Relaxed structures: amorphous SiO2/HfO2 with an oxide layer of 75% Pa and 25% Li

Each slab has the added oxide between SiO2 below and HfO2 above. Learned potentials melted, quenched and relaxed it. DFT then relaxed only its middle, for up to 12 steps.

A slab (Hf24Li2O112Pa6Si24), relaxed in r2SCAN:
168
Lattice="10.5 0 0 0 10.5 0 0 0 29" pbc="T T F"
O 7.008 1.477 5.153
O 7.602 4.289 5.186
O 7.91 9.407 5.238
O 3.692 1.853 5.353
O 8.846 6.849 5.411
O 3.615 4.779 5.453
O 2.352 7.379 5.528
O 5.194 10.15 5.557
O 0.074 8.82 5.761
Si 6.789 10.482 5.797
Si 7.038 2.917 5.922
O 2.514 9.981 5.855
Si 9.007 8.393 5.964
Si 3.836 0.393 6.107
Si 3.943 3.288 6.107
Si 7.943 5.652 6.058
Si 1.629 8.667 6.249
Si 2.973 6.073 6.276
O 6.534 6.389 6.37
O 5.534 3.272 6.463
O 1.665 5.462 7.027
O 8.116 2.613 7.088
O 2.869 3.189 7.337
O 4.109 6.675 7.282
O 8.678 5.124 7.422
O 6.96 10.434 7.418
O 0.127 3.354 7.641
O 8.649 8.45 7.562
O 3.984 0.674 7.712
Si 5.672 6.67 7.701
Si 1.584 4.051 7.805
Si 9.042 3.619 7.936
O 1.655 8.47 7.875
Si 7.398 9.168 8.338
O 6.181 8.06 8.397
O 5.913 5.393 8.669
Si 3.7 0.561 9.243
O 8.19 3.67 9.344
O 1.772 4.329 9.374
Si 1.47 8.959 9.461
O 2.208 10.477 9.515
Si 6.911 4.654 9.745
O 10.42 9.381 9.677
O 3.839 2.036 9.922
O 7.871 9.517 9.856
O 4.836 10.116 9.925
O 5.871 3.729 10.541
O 10.094 5.256 10.514
O 7.535 5.81 10.686
O 1.919 8.029 10.695
Si 1.019 4.512 10.785
Si 9.224 9.23 10.752
Li 1.683 1.459 10.878
Si 4.817 2.685 11.088
Si 8.976 6.064 11.382
O 9.233 7.693 11.351
Si 4.974 10.48 11.487
O 1.054 3.09 11.56
O 5.681 1.418 11.717
O 1.817 5.464 11.809
O 9.464 10.346 11.923
O 3.413 0.289 11.956
O 3.837 3.275 12.197
O 5.69 9.321 12.33
Hf 1.903 7.33 12.751
O 9.003 5.57 12.923
O 3.942 7.551 13.286
O 1.809 9.279 13.287
Si 2.77 0.009 13.441
Pa 2.224 3.716 13.55
Si 9.115 0.024 13.558
O 6.778 3.285 13.601
Si 4.933 8.777 13.661
O 8.351 9.091 13.753
O 8.244 1.358 13.865
O 2.242 1.398 14.074
O 2.463 5.688 14.111
O 0.337 7.244 14.104
O 0.195 3.265 14.175
O 4.151 10.102 14.255
O 6.889 5.789 14.466
O 10.373 0.133 14.594
Pa 8.618 3.553 14.601
Pa 8.75 7.222 14.592
O 4.298 3.823 14.702
O 5.881 8.155 14.778
Pa 5.729 1.986 14.855
Pa 4.913 5.884 14.993
Li 1.552 6.358 15.694
O 6.329 0.063 15.806
Hf 0.796 1.393 15.838
O 7.16 3.015 16.043
O 9.123 5.757 16.068
O 1.926 3.113 16.204
O 9.572 2.311 16.257
O 3.34 5.988 16.384
O 8.352 8.606 16.35
O 4.732 1.984 16.584
O 5.788 6.648 16.811
O 2.456 0.6 16.929
O 3.779 8.777 16.875
Pa 6.083 8.932 16.925
Hf 3.216 2.709 17.607
Si 3.216 9.958 17.835
O 10.423 0.557 17.867
O 10.466 7.625 17.955
Hf 9.238 9.309 18.043
Hf 8.909 2.233 18.234
O 9.449 4.075 18.241
O 4.47 4.264 18.25
Hf 4.085 6.349 18.212
O 7.643 0.116 18.324
Hf 9.008 5.94 18.267
O 4.639 0.079 18.465
O 7.927 7.906 18.726
O 5.159 7.969 18.8
O 2.344 6.529 19.038
O 2.16 9.531 19.042
O 2.159 2.065 19.152
O 7.135 2.537 19.155
O 7.261 5.511 19.242
Hf 6.133 0.694 19.695
Hf 5.867 4.032 19.726
Hf 0.914 7.595 19.74
Hf 0.931 0.718 19.769
O 9.867 1.98 20.016
O 10.15 9.377 20.038
O 10.003 6.167 20.051
Hf 6.553 7.421 20.074
O 4.852 2.301 20.168
O 4.956 5.887 20.189
O 6.283 9.403 20.492
O 2.919 0.619 21.732
O 8.168 0.601 21.731
O 2.919 4.112 21.725
O 8.169 4.102 21.726
O 2.918 7.621 21.728
O 8.169 7.605 21.729
O 0.198 0.612 21.927
O 5.448 0.61 21.924
O 0.198 4.109 21.927
O 5.448 4.109 21.921
O 0.196 7.614 21.928
O 5.448 7.613 21.923
Hf 4.333 2.36 22.21
Hf 9.584 2.359 22.213
Hf 4.336 5.861 22.207
Hf 9.586 5.858 22.212
Hf 4.332 9.362 22.214
Hf 9.582 9.361 22.216
Hf 1.669 0.614 23.318
Hf 6.918 0.605 23.316
Hf 1.673 4.112 23.313
Hf 6.921 4.104 23.311
Hf 1.671 7.615 23.315
Hf 6.919 7.605 23.314
O 0.523 2.364 23.743
O 2.966 2.367 23.687
O 5.772 2.358 23.738
O 8.213 2.353 23.684
O 8.218 5.849 23.684
O 0.528 5.864 23.738
O 2.969 5.864 23.679
O 5.775 5.858 23.735
O 8.213 9.35 23.69
O 0.521 9.366 23.744
O 2.964 9.366 23.689
O 5.771 9.357 23.742

A slab (Hf24Li2O112Pa6Si24), relaxed in r2SCAN:
168
Lattice="10.5 0 0 0 10.5 0 0 0 30" pbc="T T F"
O 9.567 7.525 5.489
O 6.724 8.22 5.468
O 1.742 6.793 5.945
O 4.538 7.1 5.989
Si 8.147 7.855 6.257
Si 5.357 8.448 6.406
Si 0.199 6.823 6.467
O 7.968 3.675 6.638
O 10.166 5.298 6.717
Si 3.17 6.574 6.717
O 4.016 9.436 6.748
O 6.979 1.038 6.93
O 5.403 3.307 6.918
O 3.407 5.007 6.969
O 8.493 9.266 7.039
O 7.877 6.436 7.102
Si 6.842 2.643 7.266
Si 8.683 5.002 7.323
O 6.141 8.973 7.763
Si 7.304 10.127 7.751
Si 4.506 4.257 7.884
O 0.11 7.643 7.869
O 3.148 7.397 8.122
Si 3.329 9.028 8.197
O 1.824 9.548 8.446
O 5.345 5.358 8.798
O 6.963 2.756 8.876
O 3.683 3.305 8.896
O 8.854 4.557 8.897
Si 0.592 8.653 9.033
O 7.638 0.006 9.277
O 9.391 1.949 9.523
O 4.172 9.455 9.512
O 10.077 9.801 9.517
Si 8.356 3.206 9.63
Si 9.047 0.424 9.99
Si 5.255 5.814 10.341
O 0.771 7.671 10.347
Si 3.805 3.181 10.532
O 4.197 7.054 10.571
O 6.677 6.275 10.862
Si 4.409 8.686 10.909
O 4.422 4.612 11.083
O 4.775 2.029 11.164
O 8.204 3.572 11.188
O 2.36 3.005 11.276
O 9.851 5.631 11.457
Si 10.215 7.212 11.505
O 5.897 8.914 11.453
O 9.056 0.587 11.595
O 8.859 8.05 11.583
O 3.285 8.762 12.069
Si 8.821 4.639 12.225
Pa 6.974 7.537 12.665
Si 5.034 1.962 12.802
Si 2.337 3.22 12.915
Pa 3.049 6.748 12.874
O 0.589 7.401 12.933
Si 9.066 0.228 13.148
O 7.646 5.363 13.084
O 5.114 6.522 13.138
O 2.217 4.809 13.161
O 5.148 0.434 13.328
O 6.294 2.822 13.282
O 3.7 2.592 13.491
O 9.592 3.946 13.455
O 10.277 9.752 13.539
O 7.624 10.107 13.482
O 1.157 2.438 13.707
Si 10.289 8.25 14.147
O 9.25 1.505 14.19
O 8.764 7.643 14.235
Si 6.189 10.175 14.32
Si 10.256 2.833 14.395
O 5.91 8.592 14.47
Hf 6.746 4.214 14.651
O 3.051 7.087 14.821
O 5.029 4.756 15.306
O 0.296 8.051 15.627
O 6.381 0.527 15.669
O 7.275 5.929 15.76
O 10.176 3.22 15.948
O 7.462 2.964 16
Pa 4.759 6.622 16.282
O 8.605 9.693 16.301
Pa 8.424 1.167 16.519
Pa 8.568 7.356 16.528
Li 1.739 7.279 16.561
O 0.261 0.852 16.741
Li 4.895 0.958 16.821
O 10.249 5.835 16.963
O 3.082 0.41 17.118
O 3.289 5.394 17.091
O 3.663 8.107 17.18
O 6.672 8.008 17.285
Si 1.676 1.133 17.424
O 1.853 2.662 18.039
Pa 10.309 4.195 18.114
O 8.425 2.864 18.438
O 5.761 0.548 18.459
O 5.144 3.127 18.593
O 8.379 5.499 18.599
O 1.363 8.193 18.59
O 8.835 8.165 18.641
O 8.666 0.238 18.73
O 5.284 5.73 18.663
Hf 3.174 9.301 18.733
Hf 3.507 4.391 18.817
O 1.436 0.272 18.888
O 1.538 5.17 18.936
Hf 6.883 9.361 18.936
Hf 6.823 4.204 19.071
Hf 10.333 9.417 19.238
O 5.028 8.747 19.26
O 10.444 2.721 19.993
Hf 5.172 1.555 20.106
Hf 8.622 1.633 20.234
Hf 1.499 6.756 20.235
Hf 1.712 1.733 20.331
O 3.332 2.822 20.304
Hf 8.63 6.739 20.265
Hf 5.057 7.005 20.301
O 3.137 7.938 20.371
O 6.967 7.931 20.424
O 3.44 0.269 20.506
O 6.886 2.756 20.481
O 3.463 5.485 20.605
O 10.341 8.008 20.642
O 6.905 0.202 20.698
O 6.873 5.416 20.714
O 10.244 5.468 20.672
O 10.284 0.251 20.768
O 5.116 1.359 22.349
O 8.61 1.365 22.349
O 1.613 6.607 22.344
O 5.108 6.61 22.346
O 8.609 6.612 22.343
O 1.605 1.358 22.351
O 1.611 4.078 22.54
O 5.109 4.08 22.536
O 8.61 4.085 22.544
O 1.608 9.33 22.541
O 5.109 9.332 22.545
O 8.609 9.335 22.54
Hf 3.36 5.196 22.827
Hf 6.859 5.199 22.826
Hf 10.361 5.197 22.826
Hf 3.359 10.444 22.831
Hf 6.859 10.45 22.833
Hf 10.359 10.45 22.832
Hf 1.609 2.611 23.934
Hf 5.11 2.613 23.931
Hf 8.609 2.612 23.935
Hf 1.608 7.858 23.929
Hf 5.108 7.859 23.932
Hf 8.608 7.862 23.928
O 3.361 1.316 24.301
O 6.863 1.318 24.309
O 10.357 1.317 24.309
O 3.359 6.563 24.302
O 6.858 6.567 24.301
O 10.361 6.566 24.298
O 3.36 3.758 24.357
O 6.857 3.761 24.355
O 10.36 3.76 24.358
O 3.356 9.006 24.36
O 6.859 9.008 24.358
O 10.357 9.007 24.357

A slab (Hf24Li2O112Pa6Si24), relaxed in r2SCAN:
168
Lattice="10.5 0 0 0 10.5 0 0 0 29" pbc="T T F"
O 8.241 4.316 5.043
O 5.349 4.508 5.175
O 0.232 5.026 5.162
O 10.277 2.437 5.564
O 2.716 5.594 5.576
O 0.695 7.567 5.632
Si 9.689 3.949 5.748
O 0.072 10.287 5.811
Si 6.854 4.629 5.857
O 8.18 1.117 6.005
Si 1.188 6.043 5.98
O 2.595 9.152 5.991
Si 3.985 4.705 6.101
O 5.634 1.477 6.224
O 3.477 3.138 6.339
Si 0.996 9.025 6.299
Si 9.772 1.103 6.362
O 6.851 6.189 6.367
O 5.046 8.304 6.804
Si 7.044 1.832 6.919
Si 4.295 1.884 7.037
O 6.988 3.467 7.009
Si 3.743 9.258 7.14
Si 5.669 6.847 7.307
O 3.729 0.395 7.354
O 9.613 4.097 7.375
O 4.532 5.652 7.351
O 0.929 5.877 7.59
O 0.747 9.041 7.91
O 9.845 1.242 8.014
O 7.288 1.22 8.415
O 4.702 2.615 8.421
Si 10.188 5.199 8.414
O 3.22 8.6 8.534
O 8.946 6.193 8.698
O 6.398 7.083 8.732
Si 8.678 1.487 9.193
Si 1.76 8.917 9.181
O 3.092 4.28 9.455
Si 7.738 6.788 9.645
Si 4.522 3.549 9.68
O 5.948 4.282 9.747
O 0.375 4.454 9.67
O 8.406 2.959 9.917
O 1.768 10.372 9.886
O 1.503 7.666 10.187
O 8.826 0.284 10.283
Si 1.774 4.043 10.388
O 7.927 8.242 10.432
Si 7.293 3.978 10.637
O 7.729 5.564 10.732
O 1.712 2.453 10.792
O 4.421 2.793 11.105
Si 7.798 9.779 11.06
Si 1.997 0.869 11.154
O 6.371 0.035 11.253
O 1.985 5.21 11.511
Si 1.616 6.797 11.572
O 3.491 0.523 11.736
O 6.868 3.324 12.071
O 0.153 6.869 12.224
Li 3.737 9.209 12.155
O 0.987 0.34 12.296
Pa 5.3 1.578 12.522
O 2.736 7.549 12.486
O 8.334 9.567 12.621
O 7.966 6.071 13.295
Pa 9.318 7.552 13.668
O 4.631 6.304 13.77
O 0.866 2.556 13.885
O 6.495 0.491 14.037
O 4.967 3.192 13.988
Si 3.487 7.444 13.996
O 4.106 8.964 14.015
Si 7.965 10.296 14.138
Pa 6.281 5.012 14.208
Pa 0.935 0.48 14.392
O 0.385 8.938 14.388
O 9.225 0.724 14.477
O 3.384 1.2 14.556
O 7.988 8.907 14.992
O 2.478 7.153 15.211
Si 0.863 3.237 15.346
O 7.448 3.649 15.396
O 2.237 4.011 15.597
O 6.824 6.388 15.605
O 9.79 7.009 15.634
Hf 3.929 2.867 15.727
O 10.022 4.034 15.669
Hf 4.287 10.064 15.77
O 4.873 4.643 16.217
O 2.357 9.781 16.197
O 0.879 1.853 16.265
Li 2.772 5.692 16.288
Si 8.625 3.766 16.472
O 5.071 1.396 16.58
O 5.309 8.636 16.564
Pa 0.952 8.199 16.841
Pa 7.945 7.42 16.993
O 10.346 10.033 17.258
O 8.571 5.061 17.44
O 8.711 2.528 17.567
O 1.526 6.236 17.749
O 7.369 9.198 17.918
O 3.634 3.169 18.015
Hf 10.44 1.391 18.095
O 9.756 7.262 18.138
Hf 5.066 5.078 18.197
O 3.944 6.794 18.168
O 0.661 3.413 18.391
O 6.438 6.557 18.355
O 4.245 10.254 18.398
Hf 5.125 1.685 18.611
Hf 5.302 8.367 18.61
Hf 10.329 5.304 18.655
O 6.238 3.549 18.801
O 1.708 8.607 18.903
O 1.528 1.224 19.3
O 6.769 1.22 19.583
Hf 2.567 6.731 19.642
Hf 7.968 2.977 19.686
Hf 2.331 3.306 19.657
Hf 2.736 10.162 19.739
Hf 7.914 9.844 19.795
O 9.298 1.405 19.91
O 3.863 4.925 19.969
O 9.097 4.637 20.084
O 1.329 5.138 20.074
O 3.847 1.588 20.178
O 3.803 8.384 20.205
O 6.356 8.766 20.201
O 9.353 8.698 20.261
O 2.724 3.21 21.816
O 7.974 3.204 21.817
O 2.723 6.705 21.816
O 7.973 6.708 21.816
O 2.722 10.204 21.815
O 7.972 10.207 21.817
O 0.004 3.205 22.012
O 5.252 3.205 22.014
O 0.001 6.701 22.013
O 5.252 6.707 22.011
O -0.001 10.204 22.012
O 5.253 10.206 22.013
Hf 4.14 1.455 22.297
Hf 9.388 1.456 22.299
Hf 4.138 4.956 22.299
Hf 9.388 4.953 22.299
Hf 4.138 8.457 22.298
Hf 9.387 8.453 22.298
Hf 1.476 3.205 23.402
Hf 6.726 3.205 23.403
Hf 1.475 6.702 23.402
Hf 6.724 6.706 23.401
Hf 1.474 10.203 23.399
Hf 6.726 10.205 23.403
O 0.331 1.455 23.825
O 2.772 1.457 23.767
O 5.58 1.455 23.828
O 8.023 1.458 23.774
O 0.329 4.953 23.829
O 2.772 4.958 23.774
O 5.579 4.957 23.826
O 8.02 4.956 23.771
O 0.331 8.453 23.823
O 2.773 8.455 23.773
O 5.581 8.458 23.825
O 8.023 8.456 23.774

A slab (Hf24Li2O112Pa6Si24), relaxed in r2SCAN:
168
Lattice="10.5 0 0 0 10.5 0 0 0 29" pbc="T T F"
O 6.974 1.133 5.162
O 4.211 0.313 5.342
O 1.548 0.157 5.386
O 9.504 0.503 5.352
O 8.792 3.213 5.351
Si 8.408 1.641 5.75
O 10.424 8.464 5.879
Si 5.689 0.572 6.012
O 9.564 5.928 6
Si 0.152 10.073 6.045
Si 2.854 0.858 6.058
O 3.076 2.492 6.133
Si 8.686 4.574 6.297
O 7.142 5.053 6.278
O 6.045 9.573 6.506
Si 9.586 7.378 6.777
O 4.683 4.481 6.895
O 8.088 7.968 6.876
O 5.433 1.809 7.049
Si 4.251 2.934 7.194
Si 5.97 5.375 7.342
O 8.391 1.663 7.385
O 5.741 6.997 7.421
Si 6.633 8.383 7.419
O 2.651 0.529 7.668
O 0.504 2.255 7.723
O 0.215 10.229 7.681
O 9.149 4.119 7.79
Si 9.465 2.589 8.187
Si 1.196 0.878 8.302
O 10.138 7.206 8.31
O 3.826 2.789 8.734
O 6.43 4.784 8.778
O 6.766 9.087 8.861
O 8.943 2.209 9.699
O 7.677 7.01 9.748
O 1.376 0.777 9.87
Si 10.389 7.525 9.85
O 1.399 8.081 10.038
Si 7.111 5.552 10.069
O 6.111 2.171 10.23
Si 4.503 2.615 10.233
Si 7.63 8.697 10.199
O 9.319 8.653 10.427
O 7.719 0.009 10.643
Si 7.669 1.636 10.596
O 8.295 4.634 10.689
O 10.441 6.131 10.654
O 3.62 6.636 10.758
O 3.697 1.372 10.945
O 3.328 9.423 10.857
Si 2.425 0.333 11.033
Li 5.209 10.026 11.005
O 4.155 3.971 11.075
Si 2.643 7.914 11.058
O 6.035 5.682 11.252
O 6.52 8.507 11.46
Si 9.507 5.214 11.585
Si 4.48 5.495 11.581
Li 9.378 10.082 11.863
O 8.036 2.087 12.132
O 1.358 0.145 12.229
O 10.412 4.034 12.228
O 2.234 7.771 12.594
O 8.979 6.144 12.793
Si 6.777 8.603 13.068
O 4.417 5.757 13.198
O 5.756 1.664 13.287
O 8.337 9.016 13.262
Si 7.287 2.124 13.58
O 5.608 9.572 13.609
O 3.509 0.635 13.687
Si 0.594 4.026 13.685
O 1.906 4.997 13.852
O 6.742 7.21 13.949
O 1.217 2.598 14.11
O 7.171 3.697 14.088
Si 5.036 0.506 14.165
Pa 1.609 0.238 14.434
Pa 9.035 7.321 14.543
Pa 2.62 6.994 14.553
O 7.861 1.086 14.65
O 0.509 7.513 14.662
O 10.133 4.542 14.902
Pa 5.949 5.207 14.87
O 2.748 8.899 15.118
O 10.267 10.425 15.144
O 4.366 3.796 15.282
O 5.142 0.675 15.75
Pa 2.445 3.605 15.98
O 4.869 6.433 16.026
O 2.061 1.418 16.165
O 8.043 5.808 16.156
O 8.539 8.602 16.213
Hf 8.718 0.484 16.398
O 2.051 5.851 16.366
O 8.891 2.387 16.643
Hf 9.472 4.182 16.788
O 0.841 3.414 17.329
Hf 5.084 1.177 17.636
O 6.094 2.917 17.649
O 7.084 0.393 17.793
O 3.354 2.737 17.874
O 6.468 8.139 17.863
O 3.286 0.196 17.995
O 10.312 0.392 18.015
O 10.2 5.786 17.982
Pa 8.298 7.352 18.026
O 3.2 8.01 17.984
O 0.085 8.132 17.985
Hf 4.955 6.849 18.241
Hf 1.605 1.347 18.256
Hf 1.655 6.671 18.28
O 3.522 5.431 18.482
O 6.441 5.574 18.729
O 8.728 4.057 18.856
Hf 6.755 3.639 19.296
O 8.525 9.215 19.486
Hf 3.417 9.335 19.534
Hf 0.062 9.382 19.488
O 5.17 0.062 19.565
Hf 3.122 3.84 19.604
Hf 7.135 0.108 19.799
O 1.441 5.251 19.799
O 1.681 10.48 19.835
O 7.972 1.931 20.018
O 1.593 2.56 19.951
Hf 9.975 5.099 19.967
O 4.781 7.761 20.036
O 1.54 7.905 20.04
O 4.932 2.904 20.063
O 8.708 6.672 20.059
O 3.218 3.756 21.666
O 6.729 3.754 21.668
O 10.226 3.756 21.669
O 3.222 9.004 21.66
O 6.73 9.004 21.662
O 10.225 9.005 21.661
O 3.22 1.227 21.86
O 6.726 1.227 21.858
O 10.223 1.228 21.863
O 3.224 6.476 21.861
O 6.722 6.475 21.857
O 10.221 6.475 21.861
Hf 4.973 2.341 22.145
Hf 8.474 2.345 22.15
Hf 1.472 7.59 22.143
Hf 4.974 7.591 22.145
Hf 8.473 7.593 22.143
Hf 1.472 2.343 22.152
Hf 3.221 10.252 23.247
Hf 6.725 10.256 23.247
Hf 10.222 10.252 23.249
Hf 3.221 5.005 23.252
Hf 6.722 5.007 23.251
Hf 10.222 5.005 23.254
O 1.474 3.709 23.628
O 4.97 3.71 23.616
O 8.477 3.71 23.627
O 1.475 8.956 23.617
O 4.974 8.959 23.616
O 8.476 8.959 23.619
O 1.471 0.898 23.678
O 4.973 0.9 23.67
O 8.472 0.902 23.677
O 1.471 6.152 23.675
O 4.974 6.152 23.678
O 8.469 6.154 23.675

A slab (Hf24Li2O112Pa6Si24), relaxed in r2SCAN:
168
Lattice="10.5 0 0 0 10.5 0 0 0 29" pbc="T T F"
O 3.003 5.303 5.101
O 2.218 7.992 5.135
O 0.328 6.162 5.335
O 0.389 10.054 5.372
Si 1.937 6.441 5.639
O 3.007 0.001 5.664
O 3.948 2.685 5.655
O 8.006 0.011 5.793
Si 4.059 4.326 5.947
O 5.602 4.932 5.881
O 9.13 8.247 5.861
Si 1.809 9.397 5.897
O 8.254 5.712 6.099
Si 9.542 6.713 6.213
Si 9.46 9.825 6.155
Si 3.913 1.186 6.374
O 5.473 0.71 6.53
Si 6.841 5.403 6.879
Si 6.946 0.243 7.036
O 2.064 6.485 7.265
O 3.537 4.511 7.428
O 1.465 8.93 7.46
O 9.767 10.467 7.645
O 6.519 6.773 7.702
O 10.076 6.903 7.739
O 3.166 1.264 7.819
O 7.048 4.171 7.934
O 6.835 9.361 7.906
O 7.665 1.368 7.987
Si 1.074 7.456 8.1
Si 9.141 1.09 8.662
Si 6.793 7.977 8.761
O 10.055 2.446 8.897
Si 3.517 4.035 8.963
O 4.904 3.136 9.06
O 2.02 3.423 9.108
Si 6.493 3.363 9.203
O 3.889 9.682 9.235
Si 3.04 0.544 9.261
O 8.14 7.624 9.585
O 1.075 7.354 9.706
Si 0.579 3.29 9.846
O 5.705 8.075 9.922
O 1.553 0.157 9.96
O 8.957 0.314 10.046
O 3.699 5.205 10.042
O 0.032 4.798 10.126
O 7.359 3.026 10.392
O 3.336 1.556 10.516
Si 4.402 8.781 10.502
Li 0.537 9.192 10.685
Si 0.516 6.197 10.802
O 3.411 7.611 10.927
O 0.884 2.449 11.233
Si 8.26 7.551 11.225
Si 1.897 1.183 11.28
Si 3.383 6.06 11.403
O 9.809 7.02 11.492
Si 8.815 0.04 11.651
O 1.783 5.861 11.748
O 8.068 9.085 11.725
O 4.547 9.752 11.772
O 7.215 6.57 11.924
O 10.354 10.333 12.141
O 8.005 1.257 12.323
O 4.405 5.687 12.575
O 2.341 0.507 12.679
Si 3.639 10.009 13.118
O 7.531 3.836 13.379
Si 8.075 2.329 13.557
Pa 6.335 5.792 13.733
O 2.943 8.674 13.686
O 5.695 7.973 14.107
O 4.553 0.249 14.196
O 9.565 2.074 14.238
O 8.574 9.827 14.25
O 0.223 7.962 14.373
Pa 0.125 10.091 14.484
O 7.95 6.598 14.647
O 7.085 1.651 14.705
O 0.308 4.656 14.651
Pa 6.517 9.68 15.008
O 1.342 1.188 15.546
O 4.825 5.975 15.547
Pa 9.983 6.378 15.487
Li 3.72 1.415 15.674
Pa 3.352 7.657 15.655
Pa 0.106 3.007 15.978
O 6.048 3.73 16.018
Si 6.71 2.26 16.197
O 2.058 9.204 16.16
O 8.909 4.639 16.32
O 1.652 6.391 16.342
O 5.564 1.146 16.542
O 4.827 9.051 16.518
O 10.063 10.01 16.464
O 1.97 3.671 16.582
O 7.519 9.474 16.723
O 8.015 2.069 17.183
Hf 5.353 5.097 17.405
Hf 1.55 0.014 17.63
O 9.776 6.773 17.708
O 3.279 1.23 17.783
O 6.919 6.384 17.843
O 3.715 6.564 17.797
O 0.061 1.553 17.875
Hf 2.05 5.046 18.016
O 0.042 4.272 18.148
Hf 4.944 10.416 18.122
Hf 8.809 10.435 18.103
O 3.884 4.05 18.345
Hf 8.536 4.99 18.311
O 6.621 3.95 18.564
O 6.862 0.391 18.703
O 3.036 9.378 18.674
O 0.284 9.474 18.818
O 8.458 8.797 19.312
Hf 10.255 7.694 19.413
O 5.364 8.83 19.376
Hf 7.132 2.231 19.492
Hf 3.291 2.417 19.482
Hf 6.883 7.557 19.49
Hf 3.602 7.67 19.498
Hf 0.062 2.675 19.572
O 1.81 3.797 19.746
O 1.675 6.692 19.674
O 8.746 3.58 19.765
O 8.898 1.114 19.931
O 5.08 1.48 19.894
O 1.683 1.213 19.955
O 8.656 6.316 19.978
O 5.196 6.358 20.011
O 3.45 2.314 21.623
O 6.947 2.314 21.619
O 10.448 2.316 21.62
O 3.45 7.561 21.606
O 6.953 7.565 21.605
O 10.456 7.562 21.604
O 3.453 5.032 21.806
O 6.951 5.035 21.798
O 10.452 5.034 21.803
O 3.451 10.287 21.81
O 6.95 10.288 21.814
O 10.453 10.288 21.808
Hf 1.702 0.903 22.102
Hf 5.2 0.903 22.106
Hf 8.702 0.903 22.103
Hf 1.703 6.149 22.086
Hf 5.202 6.151 22.085
Hf 8.702 6.152 22.084
Hf 3.452 3.567 23.204
Hf 6.951 3.57 23.199
Hf 10.45 3.568 23.202
Hf 3.451 8.81 23.194
Hf 6.952 8.812 23.195
Hf 10.453 8.811 23.191
O 1.697 2.269 23.576
O 5.203 2.272 23.579
O 8.699 2.274 23.575
O 1.702 4.712 23.62
O 5.203 4.716 23.62
O 8.698 4.718 23.618
O 1.701 7.513 23.562
O 5.205 7.518 23.557
O 8.704 7.519 23.557
O 1.701 9.956 23.623
O 5.198 9.959 23.629
O 8.704 9.96 23.624
